Relaxed structures: amorphous SiO2/HfO2 with an oxide layer of 50% Li and 50% Zr

Each slab has the added oxide between SiO2 below and HfO2 above. Learned potentials melted, quenched and relaxed it. DFT then relaxed only its middle, for up to 12 steps.

A slab (Hf24Li4O106Si24Zr4), relaxed in r2SCAN:
162
Lattice="10.5 0 0 0 10.5 0 0 0 28" pbc="T T F"
O 1.267 0.123 5.149
O 6.557 0.323 5.343
O 2.345 2.781 5.32
O 0.49 7.967 5.253
O 9.202 10.196 5.389
O 3.813 0.568 5.46
O 9.549 5.747 5.641
O 5.148 8.707 5.75
Si 0.176 9.542 5.721
Si 2.338 1.19 5.778
O 1.743 5.409 5.806
O 7.135 4.186 5.967
O 4.388 4.452 6.034
Si 0.481 6.482 6.039
Si 5.132 10.328 6.006
O 7.004 6.656 6.062
Si 2.765 4.144 6.176
Si 8.097 5.47 6.342
Si 7.849 10.387 6.274
Si 6.256 7.944 6.681
Si 5.749 4.013 6.857
O 7.51 8.94 6.945
O 0.181 9.492 7.335
O 1.971 1.234 7.362
O 5.652 2.505 7.411
O 7.8 0.941 7.535
O 5.297 0.058 7.631
O 0.517 6.892 7.613
O 2.685 3.723 7.746
O 8.501 5.274 7.917
O 5.387 7.601 8.011
Si 6.307 1.23 8.183
O 5.978 4.854 8.248
Si 0.326 8.301 8.403
Si 2.272 2.344 8.491
Si 7.292 5.308 9.078
O 9.404 8.292 9.202
O 0.926 2.323 9.402
O 3.451 2.018 9.569
Si 5.571 7.618 9.604
O 1.514 8.308 9.557
O 6.556 1.199 9.748
O 6.941 6.735 9.807
O 4.202 6.848 9.993
O 10.152 0.016 10.125
O 7.5 4.29 10.306
O 5.572 9.002 10.45
Si 0.001 1.551 10.492
Si 9.418 9.126 10.602
O 9.252 2.532 10.686
O 4.197 4.307 10.7
Si 3.867 2.714 10.98
Si 1.419 7.659 11.05
Si 3.683 5.803 11.062
O 2.009 6.067 11.056
Zr 6.316 0.11 11.366
Si 8.545 3.774 11.438
O 8.092 9.522 11.388
O 10.348 8.022 11.509
O 5.03 1.896 11.709
O 9.449 5.029 11.921
O 0.66 1.377 11.952
O 2.652 2.974 12.027
Li 0.841 4.928 12.225
O 2.274 8.23 12.306
O 4.383 6.173 12.463
Li 5.82 3.539 12.578
O 7.733 3.116 12.701
Si 1.537 2.298 12.967
O 7.014 6.288 13.075
O 6.786 0.396 13.409
O 0.63 3.495 13.558
Hf 8.98 6.318 13.561
Si 5.513 6.613 13.553
O 0.832 6.459 13.825
Si 1.677 7.876 13.81
O 5.439 8.283 13.831
O 1.979 1.24 14.065
O 0.72 9.089 14.199
Li 7.393 9.116 14.207
Hf 7.316 2.011 14.338
O 5.688 3.11 14.499
O 3.015 7.898 14.806
O 9.22 4.971 14.879
O 5.025 5.867 14.863
O 8.656 7.762 14.9
Zr 0.466 0.331 15.038
Si 4.397 8.839 14.972
O 9.083 1.1 15.104
O 2.655 4.012 15.109
O 4.146 10.411 15.121
Hf 0.751 4.59 15.325
Hf 4.434 4.15 15.695
O 4.912 8.392 16.451
O 1.517 1.323 16.569
O 7.212 2.029 16.606
Li 8.482 4.386 16.643
O 1.568 6.094 16.648
O 10.145 9.759 16.627
O 7.032 6.08 16.727
O 0.05 3.421 16.777
Hf 3.38 0.632 16.862
Zr 8.526 7.406 16.935
O 7.425 9.342 16.886
Hf 8.54 0.495 17.135
O 4.392 2.523 17.079
O 2.4 9.278 17.052
Zr 3.252 7.277 17.234
O 4.297 5.402 17.373
O 9.373 5.63 17.621
O 4.821 0.317 18.231
Hf 5.999 2.161 18.286
Hf 0.876 2.333 18.289
O 10.062 7.873 18.337
Hf 5.933 9.14 18.335
Hf 0.798 9.471 18.314
Hf 0.584 5.949 18.425
Hf 5.985 5.895 18.363
O 9.965 0.878 18.515
O 6.767 4.009 18.732
O 4.685 7.574 18.717
O 7.261 0.588 18.831
O 7.279 7.578 18.833
O 2.13 0.701 18.856
O 1.662 4.141 18.877
O 1.993 7.538 18.854
O 0.783 2.35 20.496
O 6.03 2.356 20.502
O 0.775 5.854 20.5
O 6.027 5.85 20.487
O 0.777 9.345 20.502
O 6.03 9.346 20.495
O 3.308 2.349 20.695
O 8.556 2.353 20.69
O 3.301 5.85 20.688
O 8.554 5.853 20.699
O 3.305 9.348 20.69
O 8.555 9.354 20.703
Hf 2.192 0.599 20.981
Hf 7.443 0.603 20.985
Hf 2.191 4.099 20.979
Hf 7.44 4.103 20.98
Hf 2.187 7.6 20.984
Hf 7.442 7.602 20.98
Hf 4.776 2.35 22.084
Hf 10.027 2.352 22.079
Hf 4.777 5.849 22.071
Hf 10.025 5.851 22.087
Hf 4.776 9.347 22.077
Hf 10.028 9.351 22.089
O 6.069 7.596 22.448
O 0.821 0.601 22.452
O 3.63 0.598 22.508
O 6.069 0.599 22.453
O 8.881 0.608 22.513
O 0.82 4.103 22.452
O 3.629 4.101 22.505
O 6.07 4.106 22.452
O 8.878 4.1 22.509
O 0.819 7.602 22.462
O 3.629 7.599 22.504
O 8.877 7.603 22.514

A slab (Hf24Li4O106Si24Zr4), relaxed in r2SCAN:
162
Lattice="10.5 0 0 0 10.5 0 0 0 28" pbc="T T F"
O 7.506 3.908 5.153
O 5.923 6.235 5.343
O 10.264 2.8 5.431
Si 8.931 3.667 5.939
Si 6.281 4.722 5.914
O 4.933 3.802 5.986
O 3.517 6.931 5.972
O 5.306 8.948 5.985
O 1.143 0.468 6.061
O 2.437 2.69 6.067
O 9.44 5.187 6.249
Si 5.055 7.336 6.209
O 4.754 1.205 6.279
Si 0.943 2.064 6.346
O 1.452 8.335 6.467
Si 3.985 2.627 6.616
O 1.377 5.684 6.792
Si 4.836 10.209 6.943
Si 2.263 7.018 6.975
Si 1.723 9.815 7.046
O 8.547 2.899 7.322
O 6.855 5.044 7.404
O 3.308 9.922 7.371
Si 10.419 5.594 7.47
O 5.298 7.05 7.796
O 0.447 2.175 7.916
O 3.798 2.827 8.22
O 10.167 6.987 8.247
O 5.816 10.239 8.249
Si 6.586 6.3 8.388
Si 9.658 3 8.501
O 7.691 7.498 8.453
O 1.031 9.946 8.467
O 2.628 7.058 8.556
O 10.247 4.505 8.653
Si 9.089 7.625 9.289
O 9.442 9.174 9.65
O 9.087 2.279 9.803
Si 3.708 2.508 9.763
Si 5.644 0.014 9.881
O 6.23 5.745 9.867
Si 0.498 9.635 9.912
O 4.556 1.207 10.122
O 2.161 2.249 10.098
Si 2.213 7.068 10.16
O 4.263 3.883 10.425
O 1.407 8.443 10.516
O 4.907 9.191 10.558
O 6.931 0.365 10.709
O 6.767 3.301 10.662
O 1.186 5.872 10.713
O 9.261 6.94 10.744
Si 5.704 4.516 10.775
O 0.387 0.411 10.904
O 9.046 4.528 10.916
Si 8.341 3.093 10.994
O 3.597 7.041 11.069
Li 8.595 10.356 11.12
Si 1.389 1.65 11.38
Si 10.104 5.682 11.36
Si 4.41 8.303 11.781
O 0.739 2.922 12.14
Li 6.647 1.467 12.308
O 5.532 5.01 12.311
O 2.417 1.031 12.437
O 8.463 2.372 12.41
Li 1.731 4.652 12.362
O 5.78 8.068 12.846
O 3.273 8.872 12.781
O 8.489 9.442 12.77
O 10.352 5.317 12.898
O 3.177 3.791 13.16
Si 7.086 9.204 13.428
Si 4.714 4.149 13.451
O 5.516 2.738 13.663
O 6.301 0.087 13.784
Zr 9.783 3.315 13.78
Li 10.176 10.187 13.795
Zr 2.163 2.143 14.107
O 0.229 1.5 14.248
Si 2.992 9.333 14.305
O 3.545 0.356 14.558
O 4.778 5.219 14.712
O 7.289 8.331 14.84
O 8.245 3.834 14.925
O 1.493 9.166 14.879
O 1.008 3.766 14.978
Hf 5.642 7.073 14.982
Hf 5.286 1.312 15.06
O 4.178 8.42 15.117
O 3.621 2.561 15.685
O 6.158 2.595 16.536
O 6.202 5.279 16.722
O 9.626 7.905 16.739
O 9.555 10.361 16.747
O 5.879 10.482 16.677
O 9.612 2.655 16.845
O 5.974 7.822 16.836
Hf 7.936 3.847 16.885
Zr 0.741 3.983 16.941
Hf 4.482 3.975 16.906
O 2.672 4.933 16.947
O 9.602 5.208 16.86
O 2.608 7.806 16.956
Hf 0.902 9.033 17.01
Hf 7.96 9.009 16.988
O 2.67 10.336 16.997
Hf 4.257 8.992 17.31
O 1.146 2.357 18.153
Zr 9.621 1.211 18.25
Hf 6.132 1.253 18.329
O 4.314 2.378 18.304
Hf 2.58 6.399 18.393
Hf 6.148 6.424 18.43
Hf 9.615 6.523 18.362
Hf 2.672 1.159 18.451
O 7.802 2.357 18.475
O 7.849 7.655 18.5
O 0.835 7.62 18.571
O 4.364 7.571 18.736
O 7.79 10.31 18.666
O 4.484 5.034 18.764
O 0.846 5.106 18.813
O 7.836 5.096 18.79
O 0.821 10.334 18.775
O 4.446 10.331 18.88
O 2.619 0.958 20.488
O 6.12 0.962 20.488
O 9.62 0.957 20.489
O 2.618 6.205 20.472
O 6.116 6.209 20.471
O 9.622 6.206 20.475
O 2.619 3.676 20.672
O 6.121 3.681 20.674
O 9.623 3.676 20.67
O 2.618 8.931 20.679
O 6.121 8.934 20.682
O 9.619 8.93 20.679
Hf 0.871 4.793 20.953
Hf 4.369 4.792 20.953
Hf 7.873 4.792 20.951
Hf 0.869 10.045 20.97
Hf 4.369 10.045 20.97
Hf 7.871 10.046 20.972
Hf 2.62 2.208 22.07
Hf 6.121 2.21 22.069
Hf 9.622 2.21 22.069
Hf 2.618 7.451 22.061
Hf 6.119 7.452 22.061
Hf 9.619 7.454 22.062
O 0.873 0.911 22.446
O 4.371 0.91 22.445
O 7.871 0.913 22.447
O 0.873 6.156 22.43
O 4.368 6.155 22.429
O 7.868 6.158 22.425
O 0.87 3.355 22.488
O 4.369 3.353 22.486
O 7.873 3.355 22.484
O 0.867 8.598 22.492
O 4.367 8.596 22.49
O 7.87 8.598 22.494

A slab (Hf24Li4O106Si24Zr4), relaxed in r2SCAN:
162
Lattice="10.5 0 0 0 10.5 0 0 0 28" pbc="T T F"
O 0.204 5.249 5.141
O 2.096 7.242 5.274
O 9.776 2.42 5.396
O 7.091 1.838 5.541
O 10 7.893 5.497
O 7.37 8.236 5.479
O 4.869 7.239 5.61
O 8.949 10.359 5.605
Si 0.604 6.722 5.762
Si 8.625 1.405 6.028
Si 10.411 3.842 5.978
O 4.255 3.054 6.146
Si 3.409 7.758 6.119
Si 8.78 8.806 6.078
O 3.461 9.398 6.144
Si 6.324 7.329 6.332
Si 5.748 2.313 6.429
O 7.015 5.874 6.521
O 1.421 3.504 6.561
O 9.135 4.276 6.891
O 5.224 0.851 6.95
O 2.651 1.291 7.137
Si 2.862 2.906 7.068
Si 3.783 0.12 7.175
O 6.499 3.457 7.301
Si 7.624 4.631 7.345
O 0.657 6.54 7.379
O 3.221 7.095 7.597
O 8.755 1.414 7.671
O 8.639 8.682 7.726
O 6.136 8.044 7.795
Si 1.826 6.92 8.42
O 3.176 3.6 8.526
O 3.758 9.966 8.636
Si 7.291 8.768 8.686
O 7.843 4.937 8.909
O 7.026 10.352 8.933
Si 7.923 1.208 9.101
O 1.685 8.32 9.236
O 2.378 5.802 9.481
O 7.053 2.508 9.638
Si 3.468 4.599 9.733
O 5.139 4.632 9.737
Si 2.801 9.411 9.84
Si 6.729 4.132 9.881
O 7.644 7.933 10.019
O 9.038 0.836 10.216
Li 0.545 0.923 10.28
O 2.076 0.083 10.581
O 3.848 8.671 10.889
O 2.93 4.056 11.166
O 7.108 4.55 11.381
Si 7.652 8.319 11.593
O 6.343 9.258 11.754
Si 9.113 0.453 11.871
O 8.886 9.297 11.997
O 0.102 0.966 12.142
Si 4.79 9.057 12.133
Li 1.819 0.412 12.394
O 7.664 6.94 12.491
Si 2.291 4.576 12.566
Li 9.91 2.642 12.729
O 2.388 6.224 12.675
O 8.133 1.285 12.784
Si 7.401 5.322 12.758
O 4.314 10.469 12.838
O 0.754 4.246 12.926
O 4.873 7.863 13.22
O 8.699 4.6 13.397
O 0.073 7.53 13.479
O 3.257 3.888 13.673
O 6.186 5.056 13.815
Si 1.556 7.019 13.803
Li 7.325 0.553 14.177
Si 4.084 0.542 14.352
O 2.449 8.255 14.398
O 2.466 0.655 14.56
O 4.933 1.885 14.677
O 10.363 2.548 14.665
Zr 10.15 4.584 14.702
Zr 4.819 3.983 14.802
O 10.436 10.144 14.821
Zr 9.416 8.207 14.985
O 7.668 9.183 15.043
O 1.301 5.953 15.068
Hf 4.509 7.746 15.105
Si 10.007 1.137 15.317
O 4.018 5.849 15.426
O 4.412 9.782 15.386
O 8.928 6.263 15.469
O 8.441 1.262 15.772
Hf 1.981 9.638 15.917
O 0.435 8.268 16.501
O 0.533 1.079 16.684
O 3.559 3.835 16.686
O 6.21 4.081 16.714
O 5.909 7.616 16.701
O 1.004 4.086 16.825
O 8.768 4.102 16.752
Hf 2.466 5.721 16.815
O 3.122 7.82 16.843
Hf 7.125 9.459 16.976
O 6.076 0.747 17.079
Hf 7.665 5.919 17.133
O 2.953 0.482 17.199
Zr 7.491 2.38 17.236
Hf 2.276 2.361 17.275
O 8.458 7.882 17.357
O 8.576 10.353 18.001
Hf 4.955 4.115 18.404
Hf 10.144 4.157 18.351
O 3.747 5.792 18.444
Hf 10.262 7.653 18.352
Hf 4.608 0.472 18.513
Hf 10.188 0.682 18.533
Hf 4.645 7.691 18.467
O 9.031 2.431 18.582
O 9.044 5.845 18.593
O 1.055 6.06 18.581
O 3.747 2.388 18.694
O 6.305 5.838 18.799
O 6.15 9.269 18.825
O 1.056 2.441 18.895
O 6.335 2.575 18.925
O 0.693 9.421 18.901
O 3.664 9.303 18.965
O 5.108 0.661 20.54
O 10.36 0.662 20.539
O 5.108 4.162 20.541
O 10.359 4.161 20.536
O 5.109 7.66 20.538
O 10.358 7.667 20.538
O 2.387 0.666 20.733
O 7.637 0.659 20.738
O 2.387 4.165 20.735
O 7.635 4.158 20.735
O 2.386 7.667 20.73
O 7.636 7.662 20.736
Hf 1.273 2.415 21.021
Hf 6.521 2.408 21.025
Hf 1.273 5.916 21.018
Hf 6.522 5.91 21.023
Hf 1.27 9.416 21.019
Hf 6.522 9.411 21.024
Hf 3.856 0.662 22.125
Hf 9.11 0.66 22.127
Hf 3.858 4.163 22.126
Hf 9.109 4.16 22.122
Hf 3.856 7.664 22.122
Hf 9.109 7.663 22.124
O 5.153 2.411 22.498
O 10.404 2.414 22.494
O 2.712 5.916 22.545
O 5.155 5.915 22.498
O 7.964 5.91 22.547
O 10.405 5.915 22.492
O 2.706 9.415 22.549
O 5.147 9.411 22.492
O 10.4 9.416 22.494
O 2.711 2.415 22.55
O 7.962 2.411 22.552
O 7.958 9.412 22.557

A slab (Hf24Li4O106Si24Zr4), relaxed in r2SCAN:
162
Lattice="10.5 0 0 0 10.5 0 0 0 28" pbc="T T F"
O 7.592 0.254 5.119
O 5.003 0.852 5.109
O 8.409 8.034 5.124
O 10.147 10.115 5.345
O 2.281 0.068 5.395
O 7.334 5.437 5.496
O 4.732 4.597 5.559
Si 8.635 9.6 5.646
O 6.743 2.852 5.665
Si 6.46 1.243 5.779
O 2.041 4.934 5.833
Si 3.574 0.929 5.907
O 3.147 2.494 5.862
O 9.927 5.965 5.929
Si 8.407 6.592 5.955
Si 6.264 4.363 6.114
Si 3.355 4.049 6.247
Si 0.918 10.482 6.293
Si 0.693 5.272 6.7
O 0.814 1.424 7.016
O 8.428 9.501 7.256
O 3.861 0.274 7.383
O 6.341 0.931 7.372
O 0.218 3.897 7.365
O 7.872 6.981 7.447
O 0.94 9.397 7.497
O 5.873 8.886 7.563
O 6.105 4.55 7.746
O 3.555 4.084 7.873
O 1.153 6.205 7.928
Si 7.405 8.448 7.951
Si 5.293 10.36 8.024
Si 0.314 2.493 8.106
O 9.287 2.164 8.499
Si 4.897 4.13 8.787
Si 0.708 9.444 9.149
O 1.268 2.771 9.374
O 5.575 2.763 9.431
Si 1.082 6.484 9.51
O 0.327 7.944 9.65
O 7.464 8.489 9.567
O 4.885 10.259 9.604
O 10.125 0.056 9.762
O 2.168 9.83 9.793
Si 9.307 1.486 9.982
O 4.553 5.008 10.054
O 2.585 6.746 10.074
O 0.372 5.18 10.207
Si 3.455 0.051 10.366
O 7.739 1.394 10.453
O 3.361 1.692 10.534
O 5.178 7.44 10.482
Si 6.524 2.504 10.715
Si 0.707 3.621 10.686
Si 4.007 6.361 10.738
Si 6.765 7.759 10.868
O 9.949 2.585 11.013
O 7.598 6.36 11.101
O 6.851 3.913 11.374
Li 6.882 10.451 11.708
O 5.725 1.568 11.807
O 1.724 3.759 11.896
Si 4.093 1.57 11.989
O 3.716 10.433 12.05
O 6.715 8.708 12.133
Si 7.501 5.171 12.204
O 3.809 6.069 12.314
O 8.836 4.498 12.846
O 3.846 2.663 13.108
Zr 2.861 4.623 13.321
Li 5.431 7.87 13.337
O 6.674 5.82 13.461
O 0.548 8.326 13.854
O 7.108 2.931 14.155
Si 8.6 3.631 14.246
O 1.554 5.568 14.33
Li 3.364 10.048 14.443
O 9.684 2.549 14.643
O 9.409 0.011 14.75
Hf 5.256 2.734 14.8
Si 10.007 9.042 14.835
O 3.355 8.183 14.939
O 4.108 4.372 15.014
O 6.067 8.166 15.116
O 4.363 1.028 15.173
O 8.787 7.971 15.239
Hf 7.247 6.536 15.283
Zr 1.631 7.266 15.302
O 8.548 4.835 15.376
Li 7.254 9.639 15.549
O 0.439 8.962 16.248
Zr 9.648 1.409 16.386
O 5.668 6.134 16.62
Hf 4.647 8.217 16.606
O 5.567 2.877 16.78
O 0.303 3.133 16.87
O 0.251 6.38 16.917
O 5.723 10.023 16.882
O 2.975 6.467 16.964
O 8.29 2.748 17.094
O 3.048 2.82 17.149
O 3.16 9.771 17.107
Zr 4.152 4.63 17.231
O 8.147 6.442 17.229
O 8.438 9.923 17.172
Hf 4.229 1.027 17.294
Hf 9.482 4.605 17.369
Hf 9.392 8.097 17.467
O 0.534 0.886 17.902
Hf 1.532 2.823 18.474
O 5.627 8.038 18.451
Hf 6.868 2.796 18.574
Hf 6.67 6.345 18.643
Hf 1.608 6.398 18.598
Hf 1.728 9.776 18.57
Hf 6.921 9.968 18.581
O 5.582 4.595 18.705
O 5.589 1.173 18.775
O 0.391 4.644 18.839
O 0.365 8.2 18.785
O 2.89 4.669 18.933
O 2.838 1.067 19.026
O 8.141 4.57 18.992
O 8.066 1.134 19.125
O 2.837 8.058 19.099
O 8.095 8.145 19.087
O 1.708 2.859 20.692
O 6.957 2.862 20.703
O 1.705 6.363 20.696
O 6.953 6.365 20.709
O 1.704 9.854 20.692
O 6.951 9.858 20.705
O 4.237 2.858 20.893
O 9.484 2.86 20.897
O 4.235 6.358 20.89
O 9.482 6.36 20.897
O 4.233 9.856 20.898
O 9.48 9.855 20.901
Hf 3.123 1.107 21.175
Hf 8.372 1.107 21.187
Hf 3.121 4.607 21.175
Hf 8.369 4.608 21.19
Hf 3.118 8.106 21.178
Hf 8.366 8.108 21.191
Hf 0.462 2.856 22.28
Hf 5.707 2.857 22.287
Hf 0.456 6.356 22.283
Hf 5.701 6.357 22.29
Hf 0.46 9.854 22.282
Hf 5.705 9.856 22.29
O 1.755 1.104 22.646
O 1.755 4.603 22.649
O 4.559 1.108 22.709
O 7.002 1.109 22.658
O 9.815 1.108 22.709
O 4.558 4.61 22.706
O 7.001 4.605 22.664
O 9.814 4.61 22.711
O 1.755 8.109 22.656
O 4.558 8.104 22.709
O 7.001 8.112 22.67
O 9.812 8.104 22.714

A slab (Hf24Li4O106Si24Zr4), relaxed in r2SCAN:
162
Lattice="10.5 0 0 0 10.5 0 0 0 28" pbc="T T F"
O 1.678 7.81 5
O 2.26 10.498 5.233
O 1.025 2.388 5.442
O 1.518 5.007 5.498
O 9.948 6.637 5.465
O 4.038 8.484 5.652
O 7.526 5.428 5.771
Si 1.042 6.544 5.782
Si 2.509 8.99 5.758
Si 2.102 1.363 6.108
O 3.497 2.172 6.098
O 5.216 6.1 6.133
O 5.747 3.474 6.173
Si 0.705 3.779 6.217
O 9.637 4.157 6.191
O 5.687 0.768 6.258
Si 9.001 5.64 6.319
Si 6.244 4.941 6.619
Si 4.978 2.168 6.712
Si 4.938 7.596 6.66
O 6.199 8.6 6.933
O 2.074 9.091 7.311
O 1.365 6.654 7.38
Si 6.011 10.142 7.399
O 1.629 1.094 7.656
O 0.963 3.523 7.82
O 8.922 6.267 7.811
O 4.189 7.248 8.029
O 7.383 0.137 8.067
O 9.574 1.588 8.116
O 6.573 4.87 8.226
Si 1.471 7.997 8.306
O 4.911 2.234 8.355
O 4.709 10.22 8.425
Si 0.591 2.062 8.46
O 10.448 8.305 8.733
Si 8.236 1.189 8.935
O 7.473 2.607 8.982
Si 6.062 3.345 8.992
Si 9.437 7.065 9.149
O 2.371 7.708 9.647
Si 3.988 7.389 9.668
Li 6.53 6.447 9.845
O 0.778 1.843 10.008
O 8.15 7.493 10.049
Si 4.635 10.231 10.04
O 10.244 6.251 10.3
O 4.812 8.655 10.287
O 5.907 0.609 10.462
O 8.465 0.666 10.46
O 5.684 3.644 10.521
O 4.628 6.224 10.553
O 3.438 0.298 10.958
Li 1.104 5.475 11.324
Si 7.165 0.63 11.444
Si 0.772 2.202 11.547
O 1.61 3.601 11.648
O 7.948 4.356 11.644
Si 6.539 3.52 11.905
Zr 9.037 6.93 11.975
O 9.842 2.587 12.153
O 6.983 2.001 12.288
O 7.1 9.792 12.317
O 1.484 1.062 12.422
Si 3.124 0.857 12.481
O 3.703 2.413 12.593
O 6.973 7.168 12.573
Si 9.175 3.98 12.676
O 10.091 5.3 12.696
O 3.147 5.183 12.822
Si 2.68 3.661 12.89
Zr 4.915 6.086 12.943
O 4.695 8.246 12.897
O 9.97 8.174 13.045
Si 6.28 8.584 13.006
O 5.836 4.291 13.098
O 3.595 0.009 13.729
O 8.718 3.662 14.17
O 1.995 3.371 14.34
O 1.886 8.32 14.61
O 6.325 8.963 14.593
O 4.971 6.457 14.84
Zr 3.708 8.728 14.897
Hf 10.435 8.414 15.092
O 8.529 7.355 15.157
Li 7.094 3.278 15.31
Zr 10.267 2.993 15.425
O 8.828 9.726 15.396
O 0.271 1.087 15.65
O 5.125 2.246 15.657
Si 7.518 8.709 15.67
Hf 3.364 3.181 15.975
O 8.572 2.324 16.4
O 3.471 10.128 16.604
O 10.031 4.585 16.666
O 0.042 7.186 16.68
O 3.863 7.701 16.691
O 1.473 2.962 16.81
O 3.827 4.791 16.797
O 7.013 4.947 16.779
O 6.911 7.601 16.802
O 6.974 10.008 16.834
Hf 8.761 6.183 16.932
Hf 5.207 6.203 17.039
O 0.333 9.649 16.997
Hf 9.092 0.536 17.064
Hf 5.211 0.926 17.182
Hf 1.667 0.842 17.315
O 3.497 1.948 17.67
O 6.501 1.982 18.187
O 10.482 1.631 18.271
Hf 0.23 3.704 18.477
Hf 7.008 3.801 18.519
O 8.759 7.415 18.548
Hf 0.185 8.346 18.543
Hf 3.527 8.675 18.469
Hf 6.958 8.732 18.585
O 5.286 7.493 18.724
O 1.925 7.557 18.732
Li 3.53 4.037 18.791
O 8.858 4.655 18.909
O 5.407 4.85 18.902
O 8.73 10.023 18.862
O 5.268 10.072 18.884
O 1.937 10.161 18.947
O 1.75 4.684 19.027
O 0.077 3.614 20.636
O 3.574 3.612 20.633
O 7.077 3.613 20.634
O 0.076 8.868 20.62
O 3.576 8.863 20.622
O 7.073 8.865 20.622
O 0.075 0.894 20.818
O 3.575 0.889 20.817
O 7.075 0.889 20.82
O 0.076 6.139 20.816
O 3.576 6.136 20.828
O 7.077 6.137 20.826
Hf 1.825 5.022 21.117
Hf 5.326 5.023 21.118
Hf 8.826 5.022 21.118
Hf 1.825 10.274 21.104
Hf 5.324 10.273 21.102
Hf 8.826 10.276 21.103
Hf 0.076 2.356 22.216
Hf 3.576 2.355 22.212
Hf 7.076 2.355 22.214
Hf 0.076 7.61 22.203
Hf 3.576 7.611 22.209
Hf 7.077 7.612 22.209
O 1.825 1.206 22.635
O 5.324 1.206 22.633
O 8.825 1.206 22.637
O 1.827 3.648 22.589
O 5.324 3.648 22.587
O 8.825 3.648 22.59
O 1.821 6.461 22.638
O 5.326 6.461 22.641
O 8.829 6.462 22.638
O 1.825 8.901 22.575
O 5.324 8.902 22.576
O 8.822 8.901 22.572

A slab (Hf24Li4O106Si24Zr4), relaxed in r2SCAN:
162
Lattice="10.5 0 0 0 10.5 0 0 0 28" pbc="T T F"
O 0.426 2.668 5.021
O 3.056 2.138 5.143
O 5.72 2.302 5.086
O 8.345 2.953 5.173
O 6.562 4.777 5.652
Si 6.883 3.196 5.781
Si 4.426 1.811 5.934
Si 9.728 3.36 5.881
Si 1.737 2.535 5.977
O 10.031 4.957 6.006
O 4.343 6.039 5.976
O 3.531 8.483 6.054
O 1.696 6.511 6.155
O 4.562 0.267 6.31
Si 3.181 6.99 6.556
O 1.871 3.975 6.745
Si 5.746 5.693 6.7
Si 0.891 5.282 6.846
O 1.403 1.349 7.053
O 6.633 6.939 7.188
Si 4.098 9.515 7.177
O 4.299 2.592 7.357
O 6.863 2.815 7.376
O 9.836 2.84 7.436
O 9.449 0.381 7.91
Si 0.095 1.511 8.008
O 5.412 4.876 8.062
O 5.341 8.984 8.066
Si 5.512 3.273 8.176
O 3.284 7.019 8.19
O 7.892 8.933 8.238
O 2.936 9.624 8.329
O 0.522 5.616 8.385
Si 6.588 8.017 8.393
Si 8.454 10.205 9.012
Si 2.836 8.264 9.177
O 1.236 8.086 9.313
O 7.169 0.593 9.476
O 0.453 1.752 9.568
Si 0.638 6.637 9.632
O 5.533 2.652 9.671
O 6.527 7.26 9.779
O 9.601 6.896 10.1
Li 9.04 4.853 10.164
O 9.198 9.624 10.336
Si 6.02 1.256 10.417
O 3.687 8.389 10.533
O 4.711 0.331 10.742
O 1.569 6.027 10.773
Si 0.311 2.446 11.063
O 9.372 3.235 11.134
Si 9.346 8.208 11.112
O 1.59 3.498 11.151
O 7.596 5.239 11.221
Si 6.901 6.695 11.246
Si 3.919 9.638 11.584
O 6.691 1.729 11.798
Si 1.824 4.912 11.91
O 7.964 7.802 11.866
O 5.503 6.618 12.002
O 0.185 8.242 11.975
O 2.363 9.97 12.046
O 0.535 1.443 12.281
Zr 7.56 3.446 12.338
Li 4.034 3.078 12.409
O 3.374 4.973 12.384
O 5.682 4.181 12.911
Si 1.329 8.962 12.88
O 4.749 9.307 12.91
Si 4.802 5.558 13.021
O 0.772 5.094 13.108
O 2.208 7.886 13.695
O 3.341 2.026 13.808
Li 6.326 10.124 13.852
O 0.49 9.799 13.969
Zr 1.409 1.168 14.085
O 8.29 2.985 14.061
O 4.596 6.427 14.349
O 0.801 2.946 14.665
Si 0.713 4.559 14.663
Zr 4.053 8.37 14.72
O 6.498 1.302 14.934
Li 0.787 8.077 15.124
O 2.783 10.214 15.184
Si 7.974 1.954 15.295
Zr 4.618 2.065 15.338
O 5.757 9.187 15.343
O 9.13 0.821 15.397
O 9.871 5.132 15.359
O 1.95 5.208 15.482
O 5.601 3.734 15.569
O 7.991 2.945 16.696
O 0.798 0.781 16.91
O 3.812 8.398 16.879
O 0.638 8.706 16.906
O 4.383 0.627 16.991
O 3.644 3.003 16.957
O 7.583 5.727 17.027
O 7.836 8.597 17.053
Hf 9.44 10.184 17.111
Hf 9.282 4.591 17.182
Hf 5.881 4.748 17.24
O 4.173 5.723 17.17
Hf 6.021 9.812 17.234
Hf 2.426 10.038 17.198
O 7.559 0.531 17.262
O 0.618 3.651 17.309
Hf 2.453 4.633 17.313
O 9.638 6.253 18.343
O 2.154 6.252 18.525
Hf 7.735 7.274 18.5
Hf 0.737 2.099 18.576
Hf 4.11 7.263 18.562
Hf 0.629 7.602 18.626
O 9.498 0.981 18.695
Hf 4.179 1.962 18.669
Hf 7.637 1.989 18.656
O 2.453 0.91 18.777
O 5.923 3.463 18.816
O 5.926 6.279 18.804
O 5.772 8.716 18.908
O 5.888 0.939 18.997
O 9.185 3.52 19.029
O 2.393 8.779 19.01
O 9.429 8.774 19.047
O 2.445 3.471 19.114
O 0.628 2.365 20.7
O 4.131 2.365 20.697
O 7.638 2.363 20.7
O 0.628 7.617 20.689
O 4.13 7.618 20.69
O 7.634 7.612 20.692
O 0.626 4.891 20.892
O 4.128 4.89 20.893
O 7.631 4.89 20.892
O 0.628 10.144 20.883
O 4.132 10.144 20.886
O 7.631 10.14 20.881
Hf 2.376 3.776 21.182
Hf 5.879 3.778 21.184
Hf 9.379 3.773 21.187
Hf 2.378 9.029 21.17
Hf 5.88 9.027 21.173
Hf 9.38 9.023 21.169
Hf 0.628 1.108 22.279
Hf 4.131 1.112 22.279
Hf 7.632 1.105 22.279
Hf 0.627 6.365 22.276
Hf 4.127 6.366 22.276
Hf 7.63 6.363 22.278
O 2.376 7.657 22.642
O 5.875 7.658 22.648
O 9.379 7.655 22.648
O 2.381 2.403 22.653
O 5.878 2.404 22.653
O 9.38 2.4 22.662
O 2.376 5.216 22.706
O 5.879 5.218 22.706
O 9.377 5.214 22.709
O 2.379 10.462 22.698
O 5.884 10.462 22.702
O 9.378 10.457 22.7
